Relaxed crystal structures

LiCaPb (P-6m2), relaxed in PBE:
{"group": "P-6m2", "cell": {"a": 4.982, "c": 10.988}, "sites": [["Li", "1a", 0, 0, 0], ["Li", "2h", "1/3", "2/3", 0.3061], ["Ca", "1f", "2/3", "1/3", 0.5], ["Ca", "2i", "2/3", "1/3", 0.1663], ["Pb", "1c", "1/3", "2/3", 0], ["Pb", "2g", 0, 0, 0.3448]]}

Cs3LiPb4 (P-4m2), relaxed in PBE:
{"group": "P-4m2", "cell": {"a": 7.385, "c": 7.119}, "sites": [["Pb", "4j", 0.2218, 0, 0.147], ["Li", "1d", 0, 0, 0.5], ["Cs", "1b", 0.5, 0.5, 0], ["Cs", "2g", 0, 0.5, 0.3508]]}

Li2CaPo2 (P-3m1), relaxed in PBE:
{"group": "P-3m1", "cell": {"a": 4.696, "c": 7.647}, "sites": [["Ca", "1a", 0, 0, 0], ["Po", "2d", "1/3", "2/3", 0.2457], ["Li", "2d", "1/3", "2/3", 0.6262]]}

Rb3LiPb4 (Cmcm), relaxed in PBE:
{"group": "Cmcm", "cell": {"a": 7.281, "b": 16.687, "c": 10.794}, "sites": [["Li", "4a", 0, 0, 0], ["Pb", "8g", 0.2214, 0.033, 0.25], ["Pb", "8f", 0, 0.1662, 0.1067], ["Rb", "8f", 0, 0.3853, 0.0409], ["Rb", "4c", 0, 0.7818, 0.25]]}

SrCaPb (Pnma), relaxed in PBE:
{"group": "Pnma", "cell": {"a": 8.543, "b": 5.243, "c": 9.765}, "sites": [["Sr", "4c", 0.0215, 0.25, 0.682], ["Ca", "4c", 0.1491, 0.25, 0.0697], ["Pb", "4c", 0.2636, 0.25, 0.3899]]}

LiCaBi (P-62m), relaxed in PBE:
{"group": "P-62m", "cell": {"a": 7.721, "c": 4.669}, "sites": [["Ca", "3g", 0.5747, 0, 0.5], ["Li", "3f", 0.2362, 0, 0], ["Bi", "2c", "1/3", "2/3", 0], ["Bi", "1b", 0, 0, 0.5]]}

Li4CaBi2 (R-3m), relaxed in PBE:
{"group": "R-3m", "cell": {"a": 4.784, "c": 24.765}, "sites": [["Ca", "3a", 0, 0, 0], ["Bi", "6c", 0, 0, 0.2532], ["Li", "6c", 0, 0, 0.1359], ["Li", "6c", 0, 0, 0.4232]]}
